Relaxed point defects in Cd2Se2ZnTe (P3m1)

Each is one defect in a periodic cell, named by the atoms that it adds and removes. Nearby atoms may have rearranged, and its site needn't be the most stable one. Unless it was free, the lattice is the bulk crystal's, which may come from another functional.

One Se vacancy (Cd18Se17Te9Zn9, charge -2), loosely relaxed in r2SCAN:
53
Lattice="-12.9483 0 0 -6.4742 -11.2136 0 -6.4742 3.7379 10.7098" pbc="T T T"
Cd -8.684 -0.005 0.04
Cd -4.264 -0.007 0.036
Cd -19.418 -10.69 0.752
Se -12.947 -7.592 2.592
Se -17.237 -7.472 2.614
Se -8.656 -7.471 2.614
Se -15.089 -3.737 2.582
Se -10.8 -3.734 2.584
Se -6.471 -3.694 2.614
Se -8.861 -0.152 2.678
Se -4.085 -0.152 2.676
Cd -19.419 -9.07 3.042
Cd -15.132 -8.846 3.505
Cd -10.762 -8.845 3.504
Cd -12.944 -5.052 3.464
Cd -17.244 -4.968 3.509
Cd -8.644 -4.968 3.51
Cd -14.355 -1.247 3.502
Cd -11.548 -1.246 3.499
Cd -6.472 -1.151 3.497
Se -19.421 -8.804 5.905
Se -15.113 -1.262 6.149
Se -10.784 -1.262 6.146
Se -15.116 -8.728 6.188
Se -10.778 -8.729 6.187
Se -17.281 -4.984 6.178
Se -12.946 -4.983 6.154
Se -8.608 -4.984 6.178
Se -6.473 -1.15 6.199
Zn -19.418 -6.309 6.771
Zn -17.279 -2.457 6.831
Zn -8.617 -2.456 6.829
Zn -15.042 1.211 6.82
Zn -10.852 1.212 6.819
Zn -15.103 -6.239 6.879
Zn -10.787 -6.239 6.875
Zn -12.947 -2.464 6.874
Zn -6.473 1.348 7.035
Te -19.424 -6.332 9.458
Te -23.79 -6.248 9.515
Te -15.053 -6.244 9.52
Te -12.949 -2.523 9.524
Te -21.539 -2.443 9.476
Te -17.31 -2.44 9.478
Te -15.103 1.243 9.467
Te -10.783 1.241 9.467
Te -19.419 1.664 9.72
Cd -19.424 -3.824 10.646
Cd -23.67 -3.75 10.68
Cd -15.178 -3.745 10.68
Cd -12.943 -0.005 10.679
Cd -21.471 0.07 10.651
Cd -17.362 0.074 10.652

One Se vacancy (Cd18Se17Te9Zn9, charge -1, atomic moments summing to 0.5 μB), relaxed in r2SCAN:
53
Lattice="-12.9483 0 0 -6.4742 -11.2136 0 -6.4742 3.7379 10.7098" pbc="T T T"
Cd -8.666 -0.01 0.014
Cd -4.28 -0.012 0.011
Cd -19.42 -10.915 0.768
Se -12.947 -7.556 2.568
Se -17.272 -7.492 2.615
Se -8.624 -7.492 2.615
Se -15.076 -3.704 2.591
Se -10.817 -3.701 2.593
Se -6.472 -3.707 2.621
Se -8.825 -0.109 2.66
Se -4.123 -0.109 2.658
Cd -19.421 -9.066 3.159
Cd -14.52 -1.152 3.402
Cd -11.379 -1.146 3.399
Cd -15.122 -8.799 3.515
Cd -10.773 -8.8 3.515
Cd -17.241 -4.97 3.527
Cd -12.946 -5.043 3.488
Cd -8.65 -4.968 3.527
Cd -6.472 -1.177 3.514
Se -19.422 -8.795 5.943
Se -15.074 -1.245 6.086
Se -10.821 -1.244 6.083
Se -15.11 -8.722 6.195
Se -10.783 -8.725 6.194
Se -17.253 -4.991 6.195
Se -12.946 -4.991 6.176
Se -8.638 -4.991 6.194
Se -6.473 -1.168 6.198
Zn -19.419 -6.294 6.782
Zn -17.257 -2.466 6.816
Zn -8.637 -2.466 6.816
Zn -15.051 1.216 6.819
Zn -10.842 1.216 6.819
Zn -10.815 -6.251 6.923
Zn -15.075 -6.249 6.926
Zn -12.946 -2.469 6.861
Zn -6.473 1.33 7.003
Te -19.422 -6.313 9.446
Te -21.559 -2.452 9.462
Te -12.948 -2.513 9.502
Te -17.287 -2.448 9.462
Te -15.099 1.238 9.463
Te -10.789 1.234 9.462
Te -23.828 -6.275 9.592
Te -15.016 -6.269 9.596
Te -19.418 1.588 9.7
Cd -19.421 -3.801 10.618
Cd -23.683 -3.745 10.679
Cd -15.162 -3.738 10.678
Cd -21.497 0.047 10.654
Cd -12.944 -0.011 10.681
Cd -17.336 0.05 10.656

One Te vacancy (Cd18Se18Te8Zn9, charge +2), relaxed in r2SCAN:
53
Lattice="-12.9483 0 0 -6.4742 -11.2136 0 -6.4742 3.7379 10.7098" pbc="T T T"
Cd -19.386 -11.185 0.046
Cd -15.144 -11.184 0.047
Cd -17.261 -7.521 0.037
Cd -10.79 -10.804 0.184
Cd -14.729 -3.957 0.184
Cd -6.85 -3.954 0.182
Se -17.262 -7.504 2.635
Se -12.926 -7.469 2.551
Se -8.649 -7.47 2.553
Se -10.788 -3.756 2.552
Se -12.925 0.011 2.643
Se -8.653 0.011 2.643
Se -15.108 -3.742 2.7
Se -6.467 -3.74 2.698
Se -4.314 -0.017 2.701
Cd -19.47 -8.697 3.503
Cd -15.053 -8.696 3.503
Cd -17.262 -5.045 3.543
Cd -10.789 -1.309 3.515
Cd -15.056 -1.232 3.545
Cd -6.52 -1.23 3.545
Cd -10.788 -8.694 3.56
Cd -12.907 -5.013 3.56
Cd -8.666 -5.011 3.558
Se -19.404 -8.733 6.175
Se -15.124 -8.732 6.175
Se -10.789 -8.735 6.208
Se -17.264 -4.977 6.187
Se -12.953 -4.987 6.209
Se -8.624 -4.987 6.207
Se -15.111 -1.256 6.189
Se -6.466 -1.256 6.191
Se -10.788 -1.228 6.187
Zn -10.79 1.246 6.306
Zn -19.387 -6.211 6.822
Zn -15.14 -6.211 6.822
Zn -12.986 -2.485 6.826
Zn -8.592 -2.485 6.825
Zn -15.108 1.195 6.823
Zn -6.468 1.194 6.823
Zn -10.788 -6.241 6.869
Zn -17.262 -2.499 6.873
Te -19.437 -6.317 9.464
Te -15.091 -6.313 9.464
Te -23.74 -6.23 9.492
Te -21.653 -2.472 9.467
Te -17.262 -2.478 9.493
Te -12.87 -2.471 9.468
Te -19.493 1.315 9.465
Te -15.041 1.317 9.465
Cd -19.448 -3.769 10.612
Cd -15.074 -3.767 10.614
Cd -17.267 0.061 10.609

One Cd vacancy (Cd17Se18Te9Zn9, charge -2), loosely relaxed in r2SCAN:
53
Lattice="-12.9483 0 0 -6.4742 -11.2136 0 -6.4742 3.7379 10.7098" pbc="T T T"
Se -12.952 -0.001 2.36
Se -17.281 -7.486 2.581
Se -12.953 -7.472 2.609
Se -8.623 -7.484 2.583
Se -15.106 -3.715 2.58
Se -10.8 -3.716 2.581
Se -6.479 -3.733 2.632
Se -8.651 -0.008 2.585
Se -4.306 -0.007 2.584
Cd -19.426 -8.865 3.483
Cd -15.129 -8.736 3.539
Cd -10.776 -8.734 3.536
Cd -17.238 -5.001 3.504
Cd -12.953 -4.963 3.542
Cd -8.667 -4.999 3.508
Cd -14.99 -1.179 3.488
Cd -10.915 -1.18 3.489
Cd -6.477 -1.214 3.523
Se -19.425 -8.715 6.16
Se -15.124 -8.726 6.191
Se -10.778 -8.722 6.19
Se -17.277 -4.973 6.176
Se -12.953 -4.979 6.198
Se -8.627 -4.974 6.179
Se -10.792 -1.25 6.165
Se -15.113 -1.247 6.165
Se -6.477 -1.239 6.195
Zn -19.426 -6.226 6.864
Zn -17.274 -2.495 6.875
Zn -12.952 -2.508 6.879
Zn -8.628 -2.495 6.876
Zn -15.114 1.248 6.875
Zn -10.782 1.247 6.876
Zn -15.148 -6.204 7.013
Zn -10.747 -6.223 7.021
Zn -6.481 1.219 7.039
Te -19.43 -6.239 9.496
Te -21.598 -2.457 9.512
Te -17.251 -2.463 9.511
Te -12.95 -2.515 9.514
Te -15.105 1.236 9.509
Te -10.796 1.239 9.509
Te -23.987 -6.385 9.583
Te -14.877 -6.378 9.575
Te -19.421 1.61 9.597
Cd -21.692 -7.42 10.625
Cd -17.167 -7.416 10.623
Cd -23.719 -3.889 10.621
Cd -15.124 -3.886 10.626
Cd -21.437 0.093 10.62
Cd -17.409 0.086 10.619
Cd -19.425 -3.732 10.669
Cd -12.949 -0.023 10.7

One Cd vacancy (Cd17Se18Te9Zn9, charge -1, atomic moments summing to 0.6 μB), loosely relaxed in r2SCAN:
53
Lattice="-12.9483 0 0 -6.4742 -11.2136 0 -6.4742 3.7379 10.7098" pbc="T T T"
Cd -6.481 -3.737 0.022
Se -12.953 0.003 2.347
Se -17.287 -7.486 2.585
Se -12.953 -7.47 2.618
Se -8.617 -7.486 2.589
Se -15.107 -3.71 2.578
Se -10.798 -3.711 2.58
Se -6.478 -3.731 2.65
Se -8.657 -0.006 2.6
Se -4.299 -0.005 2.6
Cd -19.424 -8.871 3.486
Cd -15.131 -8.728 3.529
Cd -10.776 -8.727 3.53
Cd -17.232 -5.003 3.507
Cd -12.954 -4.957 3.524
Cd -8.67 -5.001 3.509
Cd -14.977 -1.178 3.491
Cd -10.927 -1.178 3.49
Cd -6.478 -1.214 3.529
Se -19.425 -8.72 6.164
Se -15.123 -8.729 6.185
Se -10.782 -8.727 6.185
Se -17.262 -4.989 6.189
Se -12.95 -4.968 6.182
Se -8.638 -4.989 6.19
Se -15.112 -1.245 6.168
Se -10.79 -1.247 6.168
Se -6.476 -1.243 6.204
Zn -19.425 -6.235 6.852
Zn -17.268 -2.496 6.869
Zn -12.951 -2.496 6.87
Zn -8.633 -2.497 6.87
Zn -10.785 1.249 6.862
Zn -15.117 1.251 6.86
Zn -15.116 -6.223 6.951
Zn -10.776 -6.231 6.962
Zn -6.482 1.215 7.022
Te -19.427 -6.258 9.51
Te -21.593 -2.48 9.513
Te -17.253 -2.483 9.515
Te -12.948 -2.472 9.51
Te -15.128 1.241 9.507
Te -10.782 1.232 9.509
Te -24.009 -6.36 9.558
Te -14.855 -6.361 9.553
Te -19.43 1.649 9.586
Cd -23.746 -3.857 10.641
Cd -15.09 -3.852 10.648
Cd -21.422 0.066 10.63
Cd -17.427 0.066 10.632
Cd -17.156 -7.46 10.664
Cd -21.7 -7.45 10.664
Cd -19.424 -3.747 10.694

One interstitial Se atom (Cd18Se19Te9Zn9, charge -2), loosely relaxed in r2SCAN:
55
Lattice="-12.9483 0 0 -6.4742 -11.2136 0 -6.4742 3.7379 10.7098" pbc="T T T"
Cd -15.09 -3.722 0.013
Cd -10.764 -3.744 0.034
Cd -8.632 -0.001 0.045
Cd -8.622 -7.464 0.196
Se -12.952 -7.48 2.599
Se -17.318 -7.442 2.552
Se -6.485 -3.716 2.605
Se -12.944 0.022 2.596
Se -8.639 0.004 2.646
Se -4.316 0.018 2.613
Se -15.124 -3.73 2.659
Se -10.79 -3.743 2.651
Se -8.645 -7.464 2.794
Cd -19.39 -8.728 3.607
Cd -15.151 -8.685 3.564
Cd -10.834 -8.741 3.61
Cd -17.295 -4.994 3.598
Cd -12.958 -5 3.567
Cd -8.62 -4.936 3.626
Cd -10.812 -1.252 3.642
Cd -15.101 -1.22 3.562
Cd -6.457 -1.234 3.649
Se -15.381 -8.028 6.047
Se -19.413 -8.681 6.247
Se -12.958 -5.046 6.212
Se -17.367 -4.895 6.235
Se -5.966 -1.59 6.187
Se -11.228 -1.479 6.196
Se -15.02 -1.191 6.205
Se -8.544 0.138 6.233
Se -10.813 -8.786 6.252
Se -8.68 -4.914 6.257
Zn -10.76 -6.26 6.881
Zn -19.508 -6.195 6.88
Zn -15.211 -5.889 6.916
Zn -13.12 -2.674 6.87
Zn -16.927 -2.547 6.927
Zn -8.889 -2.174 6.874
Zn -6.297 0.74 6.926
Zn -15.076 1.335 6.877
Zn -10.506 1.463 6.87
Te -23.719 -6.215 9.51
Te -19.437 -6.224 9.518
Te -21.576 -2.463 9.503
Te -13.029 -2.507 9.53
Te -19.382 1.242 9.532
Te -15.097 1.264 9.517
Te -10.77 1.276 9.51
Te -15.11 -6.143 9.56
Te -17.19 -2.504 9.578
Cd -10.815 -3.69 10.648
Cd -17.254 -7.457 10.696
Cd -12.948 -7.453 10.667
Cd -19.409 -3.722 10.675
Cd -12.927 -0.003 10.681

One interstitial Se atom (Cd18Se19Te9Zn9, charge -1, atomic moments summing to 0.7 μB), relaxed in r2SCAN:
55
Lattice="-12.9483 0 0 -6.4742 -11.2136 0 -6.4742 3.7379 10.7098" pbc="T T T"
Cd -15.053 -3.824 0.035
Cd -6.408 -3.715 0.028
Cd -12.903 -0.035 0.007
Cd -8.628 -0.035 0.003
Cd -8.593 -7.529 0.091
Cd -10.675 -3.791 0.161
Se -17.342 -7.445 2.444
Se -12.974 -7.508 2.629
Se -12.948 -0.022 2.634
Se -8.631 -0.022 2.614
Se -4.32 -0.04 2.614
Se -8.647 -7.527 2.693
Se -15.124 -3.784 2.667
Se -6.495 -3.755 2.653
Se -10.758 -3.777 2.766
Cd -15.184 -8.714 3.492
Cd -15.109 -1.279 3.548
Cd -10.82 -8.785 3.554
Cd -19.388 -8.739 3.552
Cd -17.297 -5.039 3.604
Cd -12.961 -5.023 3.593
Cd -10.783 -1.252 3.593
Cd -6.476 -1.265 3.607
Cd -8.595 -5.055 3.668
Se -16.08 -7.881 5.849
Se -19.547 -8.777 6.21
Se -10.745 -8.8 6.214
Se -12.923 -5.005 6.239
Se -6.128 -1.444 6.222
Se -15.078 -1.279 6.197
Se -11.036 -1.223 6.217
Se -8.334 0.843 6.218
Se -8.651 -5.098 6.264
Se -17.374 -4.892 6.253
Zn -19.562 -6.312 6.884
Zn -10.68 -6.325 6.888
Zn -15.139 -5.949 6.929
Zn -13.003 -2.547 6.858
Zn -15.117 1.192 6.891
Zn -10.916 1.277 6.893
Zn -17.077 -2.568 6.967
Zn -8.611 -1.451 7.029
Zn -6.066 0.937 7.037
Te -21.562 -2.506 9.411
Te -19.416 -6.257 9.523
Te -23.721 -6.247 9.509
Te -15.062 -6.241 9.535
Te -13.033 -2.448 9.489
Te -15.08 1.214 9.531
Te -10.716 1.24 9.53
Te -17.209 -2.516 9.608
Te -19.303 1.167 9.651
Cd -10.855 -3.696 10.548
Cd -17.243 -7.478 10.696
Cd -19.413 -3.756 10.687

One interstitial Te atom (Cd18Se18Te10Zn9, charge -2), relaxed in r2SCAN:
55
Lattice="-12.9483 0 0 -6.4742 -11.2136 0 -6.4742 3.7379 10.7098" pbc="T T T"
Cd -12.981 -7.665 0.037
Cd -6.469 -3.936 0.02
Cd -8.601 -0.077 0.006
Cd -15.094 -3.872 0.193
Cd -10.894 -3.728 0.241
Se -17.161 -7.561 2.106
Se -8.69 -7.537 2.541
Se -6.463 -3.83 2.649
Se -12.978 -0.141 2.58
Se -8.64 -0.068 2.628
Se -4.327 -0.095 2.569
Se -12.983 -7.603 2.65
Se -15.206 -3.909 2.794
Se -10.839 -3.815 2.83
Cd -19.364 -8.768 3.235
Cd -15.257 -8.754 3.483
Cd -10.796 -8.837 3.495
Cd -6.475 -1.336 3.519
Cd -8.59 -5.094 3.6
Cd -15.153 -1.37 3.585
Cd -10.801 -1.278 3.636
Cd -13.011 -5.134 3.654
Cd -17.411 -5.292 3.76
Se -18.512 -7.268 5.167
Se -10.889 -8.807 6.155
Se -15.076 -8.724 6.173
Se -12.943 -5.137 6.247
Se -8.69 -5.01 6.235
Se -10.491 -1.354 6.238
Se -15.493 -1.252 6.2
Se -6.506 -1.249 6.164
Te -12.974 1.12 6.269
Se -17.049 -4.662 6.451
Zn -10.93 -6.37 6.816
Zn -19.326 -5.829 6.826
Zn -8.515 -2.596 6.822
Zn -15.051 -6.197 6.921
Zn -6.554 1.215 6.85
Zn -13.027 -1.324 7.031
Zn -10.451 1.05 6.99
Zn -15.485 1.067 7.045
Zn -17.415 -2.373 7.055
Te -12.99 -2.574 9.311
Te -23.726 -6.448 9.417
Te -19.418 -6.352 9.417
Te -21.444 -2.508 9.447
Te -19.483 1.124 9.508
Te -15.083 -6.287 9.556
Te -10.734 1.107 9.633
Te -17.371 -2.441 9.685
Te -15.183 1.109 9.678
Cd -10.712 -3.854 10.242
Cd -15.163 -3.745 10.618
Cd -19.418 3.599 10.69
Cd -10.786 3.656 10.652

One interstitial Te atom (Cd18Se18Te10Zn9, charge -1, atomic moments summing to 0.6 μB), relaxed in r2SCAN:
55
Lattice="-12.9483 0 0 -6.4742 -11.2136 0 -6.4742 3.7379 10.7098" pbc="T T T"
Cd -12.975 -7.62 0.049
Cd -6.48 -3.904 0.02
Cd -15.083 -3.81 0.147
Cd -10.893 -3.803 0.154
Se -17.174 -7.535 2.298
Se -12.965 -0.091 2.537
Se -8.676 -7.522 2.568
Se -8.623 -0.083 2.618
Se -4.322 -0.092 2.583
Se -12.963 -7.586 2.657
Se -15.153 -3.858 2.746
Se -6.462 -3.861 2.654
Se -10.851 -3.815 2.755
Cd -19.392 -8.737 3.312
Cd -15.176 -8.796 3.514
Cd -10.789 -8.837 3.513
Cd -6.462 -1.357 3.519
Cd -15.11 -1.329 3.547
Cd -10.81 -1.282 3.546
Cd -8.637 -5.056 3.582
Cd -17.334 -5.232 3.68
Cd -12.997 -5.118 3.652
Se -18.509 -7.486 5.511
Se -15.075 -8.771 6.188
Se -10.896 -8.796 6.175
Se -12.964 -5.122 6.246
Se -8.722 -4.995 6.222
Se -10.526 -1.357 6.182
Se -15.392 -1.29 6.188
Se -6.498 -1.268 6.163
Te -13.04 1.162 6.199
Se -17.113 -4.757 6.301
Zn -8.531 -2.595 6.847
Zn -10.956 -6.351 6.866
Zn -15.04 -6.262 6.884
Zn -19.442 -5.828 6.896
Zn -6.537 1.195 6.852
Zn -17.383 -2.432 6.955
Zn -12.955 -1.458 6.973
Zn -15.53 1.049 7.05
Zn -10.473 1.012 7.004
Te -12.967 -2.554 9.342
Te -23.736 -6.338 9.466
Te -19.442 -6.319 9.469
Te -15.109 -6.27 9.514
Te -21.461 -2.482 9.466
Te -19.458 1.148 9.492
Te -17.338 -2.516 9.592
Te -10.76 1.142 9.616
Te -15.188 1.121 9.658
Cd -10.711 -3.766 10.41
Cd -15.13 -3.75 10.638
Cd -6.484 3.635 10.642
Cd -15.116 3.667 10.705
Cd -10.787 3.687 10.665

Se in place of one Cd atom (Cd17Se19Te9Zn9, charge +2), loosely relaxed in r2SCAN:
54
Lattice="-12.9483 0 0 -6.4742 -11.2136 0 -6.4742 3.7379 10.7098" pbc="T T T"
Cd -12.952 -7.501 0.024
Cd -8.611 -7.41 0.027
Cd -4.34 -7.409 0.029
Cd -10.718 -3.741 0.047
Cd -6.475 -3.722 0.021
Cd -2.225 -3.735 0.043
Cd -8.59 -0.05 0.053
Cd -4.358 -0.051 0.052
Se -17.277 -7.47 2.633
Se -12.952 -7.478 2.63
Se -8.626 -7.471 2.631
Se -15.117 -3.735 2.641
Se -10.784 -3.736 2.644
Se -6.477 -3.724 2.643
Se -4.313 0.001 2.649
Se -12.95 -0.018 2.651
Se -8.639 0.001 2.65
Cd -19.426 -8.734 3.534
Cd -15.114 -8.714 3.512
Cd -10.788 -8.715 3.511
Cd -12.952 -4.987 3.502
Cd -17.279 -4.983 3.56
Cd -8.622 -4.984 3.561
Cd -15.107 -1.255 3.564
Cd -10.792 -1.255 3.565
Cd -6.476 -1.244 3.569
Se -19.425 -8.729 6.185
Se -15.115 -8.72 6.174
Se -10.788 -8.721 6.173
Se -17.257 -4.989 6.226
Se -12.949 -4.969 6.167
Se -8.645 -4.989 6.228
Se -15.108 -1.245 6.213
Se -10.793 -1.245 6.213
Se -6.476 -1.213 6.236
Zn -15.073 -6.243 6.717
Zn -10.825 -6.244 6.714
Zn -6.478 1.296 6.702
Zn -19.424 -6.26 6.854
Zn -17.25 -2.481 6.871
Zn -12.95 -2.473 6.864
Zn -8.649 -2.481 6.871
Zn -15.086 1.231 6.852
Zn -10.815 1.231 6.852
Te -23.751 -6.231 9.436
Te -15.1 -6.229 9.435
Te -19.423 -6.229 9.493
Te -21.562 -2.483 9.514
Te -17.288 -2.486 9.514
Te -12.95 -2.47 9.495
Te -19.421 1.298 9.455
Te -15.111 1.254 9.488
Te -10.787 1.252 9.487
Se -12.949 -7.472 10.468

Te in place of one Cd atom (Cd17Se18Te10Zn9, charge +2), loosely relaxed in r2SCAN:
54
Lattice="-12.9483 0 0 -6.4742 -11.2136 0 -6.4742 3.7379 10.7098" pbc="T T T"
Cd -12.952 -7.496 0.036
Cd -8.624 -7.393 0.024
Cd -4.326 -7.391 0.023
Cd -10.711 -3.756 0.038
Cd -2.238 -3.749 0.04
Cd -8.57 -0.041 0.041
Cd -4.377 -0.038 0.038
Se -17.279 -7.482 2.624
Se -12.951 -7.479 2.638
Se -8.621 -7.483 2.625
Se -15.119 -3.739 2.636
Se -10.782 -3.741 2.635
Se -6.477 -3.725 2.611
Se -8.642 -0.001 2.637
Se -4.313 0 2.635
Se -12.951 -0.04 2.828
Cd -15.115 -8.72 3.508
Cd -10.786 -8.72 3.508
Cd -17.288 -4.988 3.536
Cd -12.951 -4.984 3.498
Cd -8.613 -4.989 3.537
Cd -6.477 -1.251 3.545
Cd -19.424 -8.71 3.575
Cd -15.157 -1.283 3.608
Cd -10.746 -1.286 3.607
Se -19.425 -8.721 6.215
Se -15.115 -8.718 6.168
Se -10.788 -8.717 6.168
Se -17.27 -4.983 6.198
Se -12.95 -4.97 6.158
Se -8.631 -4.983 6.199
Se -15.119 -1.25 6.244
Se -10.781 -1.251 6.242
Se -6.476 -1.222 6.21
Zn -15.088 -6.232 6.69
Zn -10.813 -6.232 6.691
Zn -6.477 1.288 6.687
Zn -19.424 -6.251 6.857
Zn -17.261 -2.487 6.872
Zn -12.949 -2.481 6.864
Zn -8.637 -2.488 6.87
Zn -15.094 1.236 6.859
Zn -10.806 1.235 6.859
Te -23.674 -6.179 9.392
Te -15.171 -6.18 9.389
Te -19.423 1.223 9.424
Te -19.423 -6.213 9.491
Te -21.552 -2.484 9.51
Te -17.296 -2.489 9.51
Te -12.952 -2.483 9.491
Te -15.116 1.263 9.488
Te -10.786 1.264 9.489
Te -12.947 -7.445 10.59
Cd -12.951 0.013 10.7

Te in place of one Cd atom (Cd17Se18Te10Zn9, charge +1, atomic moments summing to 0.6 μB), loosely relaxed in r2SCAN:
54
Lattice="-12.9483 0 0 -6.4742 -11.2136 0 -6.4742 3.7379 10.7098" pbc="T T T"
Cd -17.253 -7.451 0.048
Cd -12.953 -7.455 0.037
Cd -8.651 -7.449 0.05
Cd -10.717 -3.736 0.083
Cd -2.231 -3.729 0.08
Cd -8.499 -0.081 0.117
Cd -4.446 -0.077 0.115
Se -17.29 -7.478 2.649
Se -12.952 -7.468 2.646
Se -6.476 -3.732 2.554
Se -8.613 -7.477 2.651
Se -15.105 -3.701 2.673
Se -10.797 -3.701 2.674
Se -12.954 0.012 2.669
Se -8.65 -0.009 2.697
Se -4.306 -0.009 2.696
Cd -15.119 -8.71 3.523
Cd -10.783 -8.71 3.522
Cd -17.285 -4.969 3.503
Cd -12.95 -4.98 3.539
Cd -8.615 -4.967 3.503
Cd -6.477 -1.28 3.534
Cd -19.425 -8.783 3.599
Cd -15.039 -1.203 3.614
Cd -10.868 -1.201 3.612
Se -19.424 -8.702 6.247
Se -15.108 -8.709 6.184
Se -10.792 -8.709 6.183
Se -17.301 -4.954 6.155
Se -12.95 -4.991 6.202
Se -8.598 -4.954 6.154
Se -6.476 -1.262 6.181
Se -15.114 -1.245 6.261
Se -10.786 -1.245 6.26
Zn -15.14 -6.208 6.748
Zn -10.759 -6.207 6.742
Zn -6.476 1.244 6.702
Zn -19.423 -6.224 6.868
Zn -17.264 -2.489 6.876
Zn -12.949 -2.491 6.875
Zn -8.634 -2.488 6.875
Zn -15.102 1.247 6.873
Zn -10.796 1.246 6.872
Te -23.448 -6.164 9.384
Te -15.393 -6.162 9.39
Te -19.421 1.079 9.369
Te -19.424 -6.187 9.514
Te -12.952 -2.579 9.505
Te -21.571 -2.458 9.524
Te -17.282 -2.461 9.525
Te -15.107 1.253 9.51
Te -10.793 1.255 9.509
Te -12.942 -7.447 10.033
Cd -12.949 -0.067 10.645

Cd in place of one Se atom (Cd19Se17Te9Zn9, charge -2), loosely relaxed in r2SCAN:
54
Lattice="-12.9483 0 0 -6.4742 -11.2136 0 -6.4742 3.7379 10.7098" pbc="T T T"
Cd -8.604 0.001 0.017
Cd -12.943 -7.433 0.066
Cd -11.021 -3.841 0.089
Cd -8.575 -7.509 0.213
Se -17.062 -7.382 2.495
Se -15.123 -3.673 2.492
Se -6.465 -3.738 2.58
Se -12.926 -0.01 2.589
Se -4.315 -0.009 2.553
Se -12.76 -7.45 2.681
Se -10.778 -3.874 2.693
Se -8.644 0.021 2.671
Se -8.268 -7.67 2.827
Cd -14.959 -8.655 3.524
Cd -8.555 -5.142 3.536
Cd -17.231 -4.945 3.536
Cd -10.811 -1.352 3.473
Cd -6.462 -1.253 3.545
Cd -10.571 -8.747 3.583
Cd -13.034 -4.958 3.556
Cd -15.095 -1.224 3.554
Cd -18.627 -8.974 3.979
Se -10.816 -1.39 6.132
Zn -10.864 1.173 6.091
Se -15.04 -8.656 6.17
Se -10.865 -8.744 6.225
Se -12.981 -4.976 6.208
Se -17.185 -4.891 6.173
Se -8.738 -4.878 6.171
Se -15.145 -1.314 6.205
Se -6.47 -1.237 6.2
Cd -19.689 -8.611 6.52
Zn -19.455 -6.116 6.623
Zn -8.671 -2.48 6.83
Zn -6.508 1.278 6.83
Zn -15.1 -6.189 6.892
Zn -10.822 -6.23 6.851
Zn -17.236 -2.503 6.876
Zn -12.99 -2.515 6.884
Zn -15.183 1.152 7.016
Te -11.03 1.353 9.079
Te -23.752 -6.247 9.488
Te -15.159 -6.202 9.544
Te -19.507 -6.113 9.477
Te -12.974 -2.49 9.531
Te -21.525 -2.381 9.475
Te -19.548 1.23 9.489
Te -17.195 -2.558 9.556
Te -15.314 1.187 9.716
Cd -8.954 0.166 10.535
Cd -17.392 -7.512 10.592
Cd -10.722 -3.718 10.578
Cd -12.967 0.069 10.622
Cd -6.506 3.726 10.679

Cd in place of one Se atom (Cd19Se17Te9Zn9, charge -4), loosely relaxed in r2SCAN:
54
Lattice="-12.9483 0 0 -6.4742 -11.2136 0 -6.4742 3.7379 10.7098" pbc="T T T"
Cd -6.468 -3.765 0.011
Cd -12.942 -7.338 0.121
Cd -12.936 -0.428 1.192
Se -8.455 0.091 2.535
Se -4.535 0.132 2.521
Se -17.29 -7.494 2.567
Se -8.631 -7.466 2.556
Se -15.171 -3.885 2.568
Se -10.733 -3.912 2.56
Se -12.965 -7.412 2.741
Se -6.469 -3.77 2.653
Cd -15.171 -1.159 2.745
Cd -10.762 -1.203 2.829
Cd -19.45 -8.809 3.509
Cd -15.156 -8.696 3.585
Cd -10.76 -8.665 3.587
Cd -17.265 -5.074 3.582
Cd -8.622 -5.055 3.597
Cd -12.958 -4.892 3.619
Cd -6.477 -1.286 3.58
Cd -12.976 -0.165 4.076
Se -15.089 -1.206 6.006
Se -10.776 -1.215 6.02
Se -15.12 -8.715 6.236
Se -10.764 -8.715 6.235
Se -17.243 -4.951 6.232
Se -8.647 -4.947 6.243
Se -6.463 -1.248 6.215
Se -19.416 -8.526 6.345
Se -12.945 -4.929 6.262
Zn -17.187 -2.434 6.786
Zn -12.938 -2.385 6.765
Zn -8.682 -2.43 6.81
Zn -15.029 1.234 6.83
Zn -10.85 1.232 6.83
Zn -19.418 -6.111 6.918
Zn -6.468 1.217 6.899
Zn -15.107 -6.215 7.028
Zn -10.789 -6.22 7.032
Te -12.941 -2.48 9.45
Te -19.425 -6.061 9.543
Te -21.593 -2.514 9.477
Te -17.246 -2.522 9.457
Te -15.091 1.244 9.508
Te -10.798 1.255 9.508
Te -19.421 1.394 9.531
Te -23.994 -6.413 9.665
Te -14.863 -6.402 9.654
Cd -21.602 -7.401 10.603
Cd -17.243 -7.388 10.593
Cd -10.791 -3.856 10.622
Cd -15.097 -3.847 10.611
Cd -21.52 -0.01 10.641
Cd -17.321 -0.021 10.633
